Relaxed crystal structures

Ge4Te5 (P-3m1), relaxed in r2SCAN+D4:
{"group": "P-3m1", "cell": {"a": 4.04, "c": 17.431}, "sites": [["Te", "1a", 0, 0, 0], ["Ge", "2d", "1/3", "2/3", 0.105], ["Te", "2d", "1/3", "2/3", 0.802], ["Ge", "2c", 0, 0, 0.3217], ["Te", "2d", "1/3", "2/3", 0.4075]]}

Si2As2Te5 (P-3m1), relaxed in r2SCAN+D4:
{"group": "P-3m1", "cell": {"a": 4.059, "c": 16.642}, "sites": [["Te", "1a", 0, 0, 0], ["Si", "2d", "1/3", "2/3", 0.1014], ["Te", "2d", "1/3", "2/3", 0.8022], ["As", "2c", 0, 0, 0.3123], ["Te", "2d", "1/3", "2/3", 0.4067]]}

Bi4Sb2Te3 (P-3m1), relaxed in r2SCAN+D4:
{"group": "P-3m1", "cell": {"a": 4.435, "c": 17.796}, "sites": [["Te", "1a", 0, 0, 0], ["Bi", "2d", "1/3", "2/3", 0.1145], ["Sb", "2d", "1/3", "2/3", 0.7904], ["Bi", "2c", 0, 0, 0.3244], ["Te", "2d", "1/3", "2/3", 0.4193]]}

Sb5Te4 (P-3m1), relaxed in r2SCAN+D4:
{"group": "P-3m1", "cell": {"a": 4.412, "c": 16.721}, "sites": [["Sb", "1a", 0, 0, 0], ["Sb", "2d", "1/3", "2/3", 0.1009], ["Te", "2d", "1/3", "2/3", 0.7892], ["Sb", "2c", 0, 0, 0.3247], ["Te", "2d", "1/3", "2/3", 0.4218]]}

Sb4As2Te3 (P-3m1), relaxed in r2SCAN+rVV10:
{"group": "P-3m1", "cell": {"a": 4.189, "c": 17.083}, "sites": [["Te", "1a", 0, 0, 0], ["Sb", "2d", "1/3", "2/3", 0.1189], ["As", "2d", "1/3", "2/3", 0.7934], ["Sb", "2c", 0, 0, 0.3106], ["Te", "2d", "1/3", "2/3", 0.4126]]}

Sb2As4Te3 (P-3m1), relaxed in r2SCAN+D4:
{"group": "P-3m1", "cell": {"a": 4.067, "c": 16.693}, "sites": [["Te", "1a", 0, 0, 0], ["As", "2d", "1/3", "2/3", 0.1098], ["As", "2d", "1/3", "2/3", 0.8098], ["Sb", "2c", 0, 0, 0.2979], ["Te", "2d", "1/3", "2/3", 0.406]]}

Sb4As2Te3 (C2), relaxed in r2SCAN+D4:
{"group": "C2", "cell": {"a": 7.247, "b": 4.262, "c": 17.048, "beta": 89.56}, "sites": [["Te", "2a", 0, 0, 0], ["Sb", "4c", 0.3448, 0.0519, 0.1195], ["As", "4c", 0.3278, 0.009, 0.7928], ["Sb", "4c", 0.0155, 0.064, 0.3114], ["Te", "4c", 0.3384, 0.01, 0.4135]]}
